Relaxed structures from a DFT study of Si2Cl6 adsorbed on Si-terminated C49-TiSi2(021) (axes a < c < b)

They can include metastable forms and reference structures, such as a clean host or a free molecule. Learned potentials proposed many of the starting structures, and made any amorphous part.

A slab (Cl6Si62Ti30), relaxed in rev-vdW-DF2 with the first 50 atoms held:
98
Lattice="11.7086 0 0 -1.6479 11.592 0 0 0 27.5" pbc="T T F"
Si 1.822 2.099 6
Si 10.859 4.418 6
Si 8.188 6.736 6
Si 5.517 9.055 6
Si 2.845 11.373 6
Si 8.806 2.053 6.371
Si 6.135 4.371 6.371
Si 3.464 6.689 6.371
Si 0.793 9.008 6.371
Si 9.83 11.326 6.371
Ti 7.108 0.096 7.026
Ti 4.437 2.414 7.026
Ti 1.766 4.732 7.026
Ti -0.906 7.051 7.026
Ti 8.132 9.369 7.026
Ti 11.299 2.226 7.299
Ti 8.627 4.544 7.299
Ti 5.956 6.863 7.299
Ti 3.285 9.181 7.299
Ti 0.614 11.499 7.299
Si 9.6 0.269 7.954
Si 6.929 2.587 7.954
Si 4.258 4.906 7.954
Si 1.586 7.224 7.954
Si -1.085 9.543 7.954
Si 4.876 0.222 8.325
Si 2.205 2.541 8.325
Si -0.466 4.859 8.325
Si 8.571 7.177 8.325
Si 5.9 9.496 8.325
Si 0.732 0.844 9.162
Si 9.77 3.162 9.162
Si 7.098 5.481 9.162
Si 4.427 7.799 9.162
Si 1.756 10.117 9.162
Si 7.717 0.797 9.533
Si 5.045 3.115 9.533
Si 2.374 5.434 9.533
Si -0.297 7.752 9.533
Si 8.74 10.07 9.533
Ti 3.347 1.158 10.188
Ti 0.676 3.477 10.188
Ti 9.713 5.795 10.188
Ti 7.042 8.114 10.188
Ti 4.371 10.432 10.188
Ti 10.209 0.97 10.46
Ti 7.538 3.289 10.46
Ti 4.866 5.607 10.46
Ti 2.195 7.926 10.46
Ti -0.476 10.244 10.46
Si 5.843 1.337 11.135
Si 3.172 3.655 11.137
Si 0.501 5.973 11.135
Si 9.538 8.293 11.136
Si 6.868 10.61 11.136
Si 1.149 1.323 11.516
Si 10.187 3.643 11.517
Si 7.515 5.96 11.516
Si 4.844 8.279 11.516
Si 2.173 10.598 11.517
Si 8.715 1.948 12.326
Si 6.044 4.266 12.327
Si 3.373 6.585 12.327
Si 0.702 8.903 12.326
Si 9.738 11.22 12.325
Si 3.924 1.824 12.818
Si 1.253 4.142 12.818
Si 10.291 6.463 12.808
Si 7.62 8.78 12.815
Si 4.951 11.098 12.808
Ti 11.25 2.169 13.337
Ti 8.581 4.489 13.338
Ti 5.909 6.808 13.338
Ti 3.237 9.127 13.338
Ti 0.564 11.444 13.337
Ti 6.46 2.048 13.613
Ti 3.79 4.367 13.613
Ti 1.118 6.684 13.613
Ti 10.156 9.003 13.616
Ti 7.484 11.322 13.615
Si 4.801 0.119 14.363
Si 2.12 2.443 14.365
Si -0.557 4.77 14.363
Si 8.49 7.081 14.367
Si 5.816 9.402 14.367
Si 8.883 2.145 14.643
Si 6.217 4.465 14.642
Si 3.545 6.783 14.643
Si 0.873 9.096 14.643
Si 9.909 11.417 14.641
Cl 11.259 2.342 17.647
Cl 0.744 11.473 17.649
Cl 4.592 2.403 17.689
Cl 1.728 4.883 17.698
Si 2.959 1.598 18.624
Si 1.168 3.147 18.626
Cl 3.457 1.122 20.552
Cl 0.622 3.563 20.555

A slab (Cl6Si62Ti30), relaxed in rev-vdW-DF2 with the first 50 atoms held:
98
Lattice="11.7086 0 0 -1.6479 11.592 0 0 0 27.5" pbc="T T F"
Si 1.822 2.099 6
Si 10.859 4.418 6
Si 8.188 6.736 6
Si 5.517 9.055 6
Si 2.845 11.373 6
Si 8.806 2.053 6.371
Si 6.135 4.371 6.371
Si 3.464 6.689 6.371
Si 0.793 9.008 6.371
Si 9.83 11.326 6.371
Ti 7.108 0.096 7.026
Ti 4.437 2.414 7.026
Ti 1.766 4.732 7.026
Ti -0.906 7.051 7.026
Ti 8.132 9.369 7.026
Ti 11.299 2.226 7.299
Ti 8.627 4.544 7.299
Ti 5.956 6.863 7.299
Ti 3.285 9.181 7.299
Ti 0.614 11.499 7.299
Si 9.6 0.269 7.954
Si 6.929 2.587 7.954
Si 4.258 4.906 7.954
Si 1.586 7.224 7.954
Si -1.085 9.543 7.954
Si 4.876 0.222 8.325
Si 2.205 2.541 8.325
Si -0.466 4.859 8.325
Si 8.571 7.177 8.325
Si 5.9 9.496 8.325
Si 0.732 0.844 9.162
Si 9.77 3.162 9.162
Si 7.098 5.481 9.162
Si 4.427 7.799 9.162
Si 1.756 10.117 9.162
Si 7.717 0.797 9.533
Si 5.045 3.115 9.533
Si 2.374 5.434 9.533
Si -0.297 7.752 9.533
Si 8.74 10.07 9.533
Ti 3.347 1.158 10.188
Ti 0.676 3.477 10.188
Ti 9.713 5.795 10.188
Ti 7.042 8.114 10.188
Ti 4.371 10.432 10.188
Ti 10.209 0.97 10.46
Ti 7.538 3.289 10.46
Ti 4.866 5.607 10.46
Ti 2.195 7.926 10.46
Ti -0.476 10.244 10.46
Si 5.844 1.337 11.137
Si 3.173 3.655 11.136
Si 0.501 5.974 11.136
Si 9.538 8.292 11.136
Si 6.867 10.611 11.137
Si 1.149 1.323 11.515
Si 10.187 3.642 11.515
Si 7.514 5.961 11.515
Si 4.843 8.278 11.516
Si 2.172 10.597 11.516
Si 8.714 1.946 12.322
Si 6.042 4.266 12.323
Si 3.372 6.584 12.327
Si 0.702 8.902 12.327
Si 9.739 11.219 12.322
Si 3.925 1.824 12.815
Si 1.253 4.143 12.815
Si 10.291 6.461 12.814
Si 7.62 8.779 12.815
Si 4.948 11.098 12.816
Ti 11.251 2.169 13.334
Ti 8.578 4.489 13.334
Ti 5.908 6.807 13.338
Ti 3.237 9.126 13.338
Ti 0.565 11.444 13.337
Ti 6.461 2.05 13.616
Ti 3.789 4.367 13.616
Ti 1.118 6.684 13.615
Ti 10.156 9.003 13.616
Ti 7.487 11.322 13.616
Si 4.793 0.126 14.369
Si 2.123 2.444 14.369
Si -0.55 4.762 14.368
Si 8.488 7.082 14.369
Si 5.816 9.399 14.369
Si 8.891 2.149 14.633
Si 6.213 4.465 14.639
Si 3.544 6.782 14.643
Si 0.874 9.1 14.643
Si 9.913 11.415 14.637
Cl -0.276 2.095 17.67
Cl 8.597 4.565 17.681
Cl 6.394 2.049 17.787
Cl 7.592 11.161 17.771
Si 9.828 1.308 18.682
Si 8.043 2.864 18.691
Cl 10.397 0.897 20.605
Cl 7.574 3.364 20.62

A slab (Cl6Si62Ti30), relaxed in rev-vdW-DF2 with the first 50 atoms held:
98
Lattice="11.7086 0 0 -1.6479 11.592 0 0 0 27.5" pbc="T T F"
Si 1.822 2.099 6
Si 10.859 4.418 6
Si 8.188 6.736 6
Si 5.517 9.055 6
Si 2.845 11.373 6
Si 8.806 2.053 6.371
Si 6.135 4.371 6.371
Si 3.464 6.689 6.371
Si 0.793 9.008 6.371
Si 9.83 11.326 6.371
Ti 7.108 0.096 7.026
Ti 4.437 2.414 7.026
Ti 1.766 4.732 7.026
Ti -0.906 7.051 7.026
Ti 8.132 9.369 7.026
Ti 11.299 2.226 7.299
Ti 8.627 4.544 7.299
Ti 5.956 6.863 7.299
Ti 3.285 9.181 7.299
Ti 0.614 11.499 7.299
Si 9.6 0.269 7.954
Si 6.929 2.587 7.954
Si 4.258 4.906 7.954
Si 1.586 7.224 7.954
Si -1.085 9.543 7.954
Si 4.876 0.222 8.325
Si 2.205 2.541 8.325
Si -0.466 4.859 8.325
Si 8.571 7.177 8.325
Si 5.9 9.496 8.325
Si 0.732 0.844 9.162
Si 9.77 3.162 9.162
Si 7.098 5.481 9.162
Si 4.427 7.799 9.162
Si 1.756 10.117 9.162
Si 7.717 0.797 9.533
Si 5.045 3.115 9.533
Si 2.374 5.434 9.533
Si -0.297 7.752 9.533
Si 8.74 10.07 9.533
Ti 3.347 1.158 10.188
Ti 0.676 3.477 10.188
Ti 9.713 5.795 10.188
Ti 7.042 8.114 10.188
Ti 4.371 10.432 10.188
Ti 10.209 0.97 10.46
Ti 7.538 3.289 10.46
Ti 4.866 5.607 10.46
Ti 2.195 7.926 10.46
Ti -0.476 10.244 10.46
Si 5.844 1.337 11.136
Si 3.173 3.656 11.136
Si 0.501 5.973 11.136
Si 9.538 8.293 11.136
Si 6.868 10.61 11.136
Si 1.149 1.324 11.516
Si 10.186 3.642 11.516
Si 7.515 5.96 11.516
Si 4.844 8.279 11.516
Si 2.172 10.598 11.516
Si 8.715 1.948 12.326
Si 6.044 4.266 12.326
Si 3.373 6.584 12.325
Si 0.702 8.902 12.326
Si 9.737 11.22 12.322
Si 3.924 1.824 12.816
Si 1.254 4.141 12.818
Si 10.292 6.46 12.812
Si 7.619 8.779 12.814
Si 4.948 11.098 12.812
Ti 11.25 2.168 13.337
Ti 8.58 4.489 13.339
Ti 5.908 6.807 13.338
Ti 3.236 9.127 13.337
Ti 0.563 11.444 13.337
Ti 6.46 2.049 13.613
Ti 3.79 4.367 13.612
Ti 1.12 6.684 13.614
Ti 10.156 9.002 13.614
Ti 7.483 11.322 13.615
Si 4.797 0.125 14.368
Si 2.123 2.442 14.367
Si -0.549 4.768 14.37
Si 8.489 7.081 14.367
Si 5.816 9.401 14.367
Si 8.883 2.143 14.643
Si 6.216 4.464 14.641
Si 3.545 6.784 14.64
Si 0.872 9.098 14.643
Si 9.905 11.413 14.637
Cl 11.34 2.209 17.656
Cl 4.625 2.519 17.694
Cl 0.342 11.432 17.732
Cl 2.265 4.895 17.782
Si 1.287 1.53 18.662
Si 2.967 3.196 18.685
Cl 0.744 1.053 20.577
Cl 3.475 3.627 20.622

A slab (Cl6Si62Ti30), relaxed in rev-vdW-DF2 with the first 50 atoms held:
98
Lattice="11.7086 0 0 -1.6479 11.592 0 0 0 27.5" pbc="T T F"
Si 1.822 2.099 6
Si 10.859 4.418 6
Si 8.188 6.736 6
Si 5.517 9.055 6
Si 2.845 11.373 6
Si 8.806 2.053 6.371
Si 6.135 4.371 6.371
Si 3.464 6.689 6.371
Si 0.793 9.008 6.371
Si 9.83 11.326 6.371
Ti 7.108 0.096 7.026
Ti 4.437 2.414 7.026
Ti 1.766 4.732 7.026
Ti -0.906 7.051 7.026
Ti 8.132 9.369 7.026
Ti 11.299 2.226 7.299
Ti 8.627 4.544 7.299
Ti 5.956 6.863 7.299
Ti 3.285 9.181 7.299
Ti 0.614 11.499 7.299
Si 9.6 0.269 7.954
Si 6.929 2.587 7.954
Si 4.258 4.906 7.954
Si 1.586 7.224 7.954
Si -1.085 9.543 7.954
Si 4.876 0.222 8.325
Si 2.205 2.541 8.325
Si -0.466 4.859 8.325
Si 8.571 7.177 8.325
Si 5.9 9.496 8.325
Si 0.732 0.844 9.162
Si 9.77 3.162 9.162
Si 7.098 5.481 9.162
Si 4.427 7.799 9.162
Si 1.756 10.117 9.162
Si 7.717 0.797 9.533
Si 5.045 3.115 9.533
Si 2.374 5.434 9.533
Si -0.297 7.752 9.533
Si 8.74 10.07 9.533
Ti 3.347 1.158 10.188
Ti 0.676 3.477 10.188
Ti 9.713 5.795 10.188
Ti 7.042 8.114 10.188
Ti 4.371 10.432 10.188
Ti 10.209 0.97 10.46
Ti 7.538 3.289 10.46
Ti 4.866 5.607 10.46
Ti 2.195 7.926 10.46
Ti -0.476 10.244 10.46
Si 5.844 1.337 11.136
Si 3.173 3.655 11.136
Si 0.501 5.974 11.136
Si 9.538 8.293 11.136
Si 6.867 10.611 11.136
Si 1.149 1.323 11.515
Si 10.187 3.643 11.515
Si 7.514 5.961 11.515
Si 4.843 8.279 11.516
Si 2.172 10.597 11.516
Si 8.714 1.946 12.322
Si 6.044 4.266 12.326
Si 3.373 6.584 12.327
Si 0.701 8.903 12.327
Si 9.739 11.221 12.326
Si 3.925 1.825 12.813
Si 1.255 4.143 12.813
Si 10.291 6.463 12.814
Si 7.62 8.78 12.813
Si 4.948 11.098 12.814
Ti 11.251 2.171 13.335
Ti 8.58 4.489 13.335
Ti 5.909 6.807 13.338
Ti 3.236 9.126 13.338
Ti 0.565 11.445 13.338
Ti 6.461 2.048 13.615
Ti 3.791 4.367 13.616
Ti 1.118 6.685 13.615
Ti 10.156 9.004 13.616
Ti 7.484 11.322 13.615
Si 4.791 0.124 14.365
Si 2.125 2.446 14.369
Si -0.548 4.765 14.364
Si 8.488 7.086 14.368
Si 5.815 9.398 14.365
Si 8.89 2.149 14.632
Si 6.216 4.463 14.642
Si 3.544 6.782 14.644
Si 0.873 9.1 14.643
Si 9.909 11.419 14.643
Cl 6.347 1.823 17.739
Cl 11.352 2.483 17.678
Cl 8.829 4.675 17.658
Cl 7.226 11.223 17.746
Si 9.634 3.061 18.64
Si 8.081 1.272 18.683
Cl 7.657 0.788 20.626
Cl 10.101 3.618 20.553

A slab (Cl6Si62Ti30), relaxed in rev-vdW-DF2 with the first 50 atoms held:
98
Lattice="11.7086 0 0 -1.6479 11.592 0 0 0 27.5" pbc="T T F"
Si 1.822 2.099 6
Si 10.859 4.418 6
Si 8.188 6.736 6
Si 5.517 9.055 6
Si 2.845 11.373 6
Si 8.806 2.053 6.371
Si 6.135 4.371 6.371
Si 3.464 6.689 6.371
Si 0.793 9.008 6.371
Si 9.83 11.326 6.371
Ti 7.108 0.096 7.026
Ti 4.437 2.414 7.026
Ti 1.766 4.732 7.026
Ti -0.906 7.051 7.026
Ti 8.132 9.369 7.026
Ti 11.299 2.226 7.299
Ti 8.627 4.544 7.299
Ti 5.956 6.863 7.299
Ti 3.285 9.181 7.299
Ti 0.614 11.499 7.299
Si 9.6 0.269 7.954
Si 6.929 2.587 7.954
Si 4.258 4.906 7.954
Si 1.586 7.224 7.954
Si -1.085 9.543 7.954
Si 4.876 0.222 8.325
Si 2.205 2.541 8.325
Si -0.466 4.859 8.325
Si 8.571 7.177 8.325
Si 5.9 9.496 8.325
Si 0.732 0.844 9.162
Si 9.77 3.162 9.162
Si 7.098 5.481 9.162
Si 4.427 7.799 9.162
Si 1.756 10.117 9.162
Si 7.717 0.797 9.533
Si 5.045 3.115 9.533
Si 2.374 5.434 9.533
Si -0.297 7.752 9.533
Si 8.74 10.07 9.533
Ti 3.347 1.158 10.188
Ti 0.676 3.477 10.188
Ti 9.713 5.795 10.188
Ti 7.042 8.114 10.188
Ti 4.371 10.432 10.188
Ti 10.209 0.97 10.46
Ti 7.538 3.289 10.46
Ti 4.866 5.607 10.46
Ti 2.195 7.926 10.46
Ti -0.476 10.244 10.46
Si 5.844 1.337 11.136
Si 3.173 3.655 11.136
Si 0.501 5.974 11.136
Si 9.538 8.293 11.137
Si 6.868 10.611 11.137
Si 1.149 1.324 11.515
Si 10.185 3.643 11.515
Si 7.514 5.96 11.516
Si 4.843 8.278 11.516
Si 2.173 10.597 11.515
Si 8.713 1.948 12.323
Si 6.044 4.266 12.327
Si 3.373 6.584 12.327
Si 0.702 8.901 12.322
Si 9.737 11.219 12.322
Si 3.925 1.824 12.814
Si 1.254 4.142 12.814
Si 10.291 6.461 12.815
Si 7.62 8.78 12.816
Si 4.948 11.098 12.815
Ti 11.249 2.171 13.334
Ti 8.579 4.488 13.337
Ti 5.908 6.807 13.338
Ti 3.236 9.126 13.337
Ti 0.566 11.443 13.334
Ti 6.46 2.049 13.616
Ti 3.789 4.366 13.615
Ti 1.119 6.684 13.616
Ti 10.158 9.004 13.616
Ti 7.484 11.324 13.616
Si 4.794 0.126 14.369
Si 2.121 2.444 14.368
Si -0.55 4.764 14.369
Si 8.488 7.081 14.369
Si 5.816 9.4 14.369
Si 8.884 2.147 14.638
Si 6.215 4.464 14.643
Si 3.545 6.782 14.643
Si 0.875 9.097 14.637
Si 9.914 11.423 14.633
Cl 11.225 2.289 17.672
Cl 0.707 11.414 17.67
Cl 10.224 8.886 17.768
Cl 7.375 11.364 17.779
Si 10.671 0.59 18.683
Si -0.9 10.626 18.679
Cl 10.199 1.093 20.61
Cl -0.334 10.219 20.604
